Relaxed surfaces of TiCoGa5 (P4/mmm)

Miller indices refer to the conventional cell with roughly a = 4.0 Å, c = 6.4 Å. A slab's termination, or an adsorbate's site, needn't be the most stable one. Unless it was free, the lattice is the bulk crystal's, which may come from another functional.

A (112) slab (5 Co, 25 Ga and 5 Ti atoms), relaxed in r2SCAN:
35
Lattice="5.7003 0 0 0 8.5923 0 0 0 23.6353" pbc="T T F"
Ga 1.409 2.388 7.174
Ga 4.292 2.388 7.174
Ga 2.85 4.773 7.344
Ga 1.408 7.199 7.483
Ga 4.292 7.199 7.483
Co 2.85 0.56 7.614
Ti 0 4.78 7.736
Ga 1.402 0.493 9.4
Ga 4.299 0.493 9.4
Ga 0 2.878 9.655
Co 0 7.168 9.697
Ga 1.485 5.295 9.839
Ga 4.215 5.295 9.839
Ti 2.85 2.868 9.85
Ga 1.41 7.229 11.588
Ga 4.29 7.229 11.588
Ti 0 1.029 11.818
Ga 2.85 1.029 11.818
Co 2.85 5.325 11.818
Ga 1.41 3.421 12.047
Ga 4.29 3.421 12.047
Ga 1.485 5.355 13.796
Ga 4.215 5.355 13.796
Ti 2.85 7.782 13.785
Co 0 3.482 13.938
Ga 0 7.772 13.98
Ga 1.402 1.565 14.235
Ga 4.299 1.565 14.235
Ti 0 5.87 15.899
Co 2.85 1.498 16.022
Ga 1.408 3.451 16.152
Ga 4.292 3.451 16.152
Ga 2.85 5.877 16.291
Ga 1.409 8.262 16.461
Ga 4.292 8.262 16.461

A (100) slab (4 Co, 20 Ga and 4 Ti atoms), relaxed in r2SCAN with the first 14 atoms held:
28
Lattice="4.0307 0 0 0 6.4291 0 0 0 28.8075" pbc="T T F"
Ti 0 0 11.381
Ga 2.015 1.912 11.381
Co 0 3.215 11.381
Ga 2.015 4.517 11.381
Ga 2.015 0 13.396
Ga 0 1.912 13.396
Ga 0 4.517 13.396
Ti 0 0 15.411
Ga 2.015 1.912 15.411
Co 0 3.215 15.411
Ga 2.015 4.517 15.411
Ga 2.015 0 17.427
Ga 0 1.912 17.427
Ga 0 4.517 17.427
Ga 2.015 1.881 7.118
Ga 2.015 4.548 7.118
Co 0 3.215 7.362
Ti 0 0 7.575
Ga 0 1.938 9.345
Ga 0 4.491 9.345
Ga 2.015 0 9.355
Ti 0 0 19.247
Co 0 3.215 19.488
Ga 2.015 1.885 19.569
Ga 2.015 4.544 19.569
Ga 0 1.837 21.568
Ga 0 4.592 21.568
Ga 2.015 0 21.675

A (113) slab (12 Co, 60 Ga and 12 Ti atoms), relaxed in r2SCAN:
84
Lattice="5.7003 0 0 0 21.3956 0 0 0 24.9772" pbc="T T F"
Ga 0 19.257 7.327
Ti 2.85 19.408 7.716
Ga 1.422 0.252 7.794
Ga 4.279 0.252 7.794
Ga 1.471 11.002 7.961
Ga 4.229 11.002 7.961
Ga 1.371 14.652 8.101
Ga 4.329 14.652 8.101
Ga 1.451 3.875 8.267
Ga 4.25 3.875 8.267
Co 2.85 12.849 8.319
Co 0 2.062 8.401
Ga 2.85 16.845 8.819
Ga 0 6.119 8.891
Ti 0 16.878 9.091
Ti 2.85 6.026 9.271
Ga 1.481 8.369 9.404
Ga 4.219 8.369 9.404
Co 0 10.308 9.67
Ga 1.356 19.149 9.771
Ga 4.344 19.149 9.771
Co 2.85 20.998 9.929
Ga 1.452 1.565 10.102
Ga 4.248 1.565 10.102
Ga 1.385 12.35 10.092
Ga 4.315 12.35 10.092
Ga 0 14.625 10.695
Ti 2.85 14.554 10.81
Ga 2.85 3.841 10.86
Ti 0 3.815 11.068
Ga 1.451 16.879 11.399
Ga 4.249 16.879 11.399
Ga 1.374 6.164 11.457
Ga 4.326 6.164 11.457
Co 2.85 8.044 11.595
Ga 1.397 9.922 11.589
Ga 4.303 9.922 11.589
Co 0 18.777 11.7
Ga 1.443 20.693 11.84
Ga 4.258 20.693 11.84
Ti 0 12.266 12.445
Ga 2.85 12.279 12.422
Ti 2.85 1.603 12.532
Ga 0 1.59 12.555
Ga 1.408 14.572 13.137
Ga 4.293 14.572 13.137
Co 2.85 16.488 13.278
Ga 1.453 3.947 13.389
Ga 4.247 3.947 13.389
Co 0 5.826 13.382
Ga 1.476 7.705 13.521
Ga 4.224 7.705 13.521
Ga 1.399 18.386 13.578
Ga 4.301 18.386 13.578
Ti 2.85 10.054 13.909
Ga 0 10.028 14.117
Ti 0 20.711 14.167
Ga 2.85 20.64 14.283
Ga 1.465 1.52 14.885
Ga 4.235 1.52 14.885
Ga 1.398 12.305 14.875
Ga 4.302 12.305 14.875
Co 0 14.267 15.048
Ga 1.494 16.116 15.206
Ga 4.206 16.116 15.206
Co 2.85 3.562 15.307
Ga 1.369 5.5 15.573
Ga 4.331 5.5 15.573
Ti 0 7.843 15.706
Ti 2.85 18.387 15.886
Ga 2.85 7.75 16.086
Ga 0 18.42 16.158
Co 2.85 11.807 16.576
Co 0 1.02 16.658
Ga 1.4 9.994 16.71
Ga 4.301 9.994 16.71
Ga 1.479 20.612 16.876
Ga 4.221 20.612 16.876
Ga 1.379 2.868 17.016
Ga 4.322 2.868 17.016
Ga 1.428 13.618 17.184
Ga 4.272 13.618 17.184
Ti 0 15.857 17.261
Ga 2.85 16.008 17.65

A (102) slab (10 Co, 50 Ga and 10 Ti atoms), relaxed in r2SCAN:
70
Lattice="8.0614 0 0 0 10.3112 0 0 0 27.266" pbc="T T F"
Ga 2.015 8.548 7.461
Ga 2.015 1.114 7.79
Ga 6.046 1.208 7.804
Ga 0.013 4.412 8.165
Ga 4.018 4.412 8.165
Ga 4.056 9.885 8.551
Ga 8.036 9.885 8.551
Co 4.033 2.068 8.659
Co 8.059 2.068 8.659
Ti 0.151 7.123 8.799
Ti 3.88 7.123 8.799
Ga 2.015 2.918 9.606
Ga 6.046 3.001 9.62
Ga 6.046 5.645 9.615
Ga 2.015 5.523 9.805
Ga 6.046 8.411 9.813
Ga 2.015 8.394 10.132
Ga 0.001 1.192 10.805
Ga 4.03 1.192 10.805
Co 4.055 9.135 11.074
Co 8.037 9.135 11.074
Ti 0.01 3.975 11.233
Ti 4.021 3.975 11.233
Ga 4.079 6.743 11.362
Ga 8.013 6.743 11.362
Ga 6.046 9.921 12.063
Ga 2.015 9.978 12.1
Ga 2.015 2.408 12.391
Ga 6.046 2.416 12.374
Ga 2.015 5.216 12.615
Ga 6.046 5.201 12.606
Ga 4.043 8.406 13.354
Ga 8.049 8.406 13.354
Ti 0 0.857 13.633
Ti 4.031 0.857 13.633
Co 0 6.013 13.633
Co 4.031 6.013 13.633
Ga 0.013 3.619 13.912
Ga 4.018 3.619 13.912
Ga 2.015 6.825 14.66
Ga 6.046 6.81 14.651
Ga 2.015 9.61 14.892
Ga 6.046 9.618 14.875
Ga 6.046 2.047 15.166
Ga 2.015 2.105 15.202
Ga 0.049 5.283 15.904
Ga 3.982 5.283 15.904
Ti 4.041 8.051 16.033
Ti 8.051 8.051 16.033
Co 0.024 2.891 16.192
Co 4.006 2.891 16.192
Ga 4.032 0.522 16.461
Ga 8.06 0.522 16.461
Ga 6.046 3.632 17.134
Ga 2.015 3.615 17.453
Ga 6.046 6.503 17.461
Ga 2.015 9.025 17.646
Ga 2.015 6.381 17.651
Ga 6.046 9.108 17.66
Ti 4.182 4.903 18.467
Ti 7.911 4.903 18.467
Co 0.003 9.958 18.607
Co 4.028 9.958 18.607
Ga 0.025 2.141 18.714
Ga 4.005 2.141 18.714
Ga 4.044 7.613 19.101
Ga 8.048 7.613 19.101
Ga 2.015 0.506 19.462
Ga 6.046 0.601 19.476
Ga 6.046 3.478 19.805
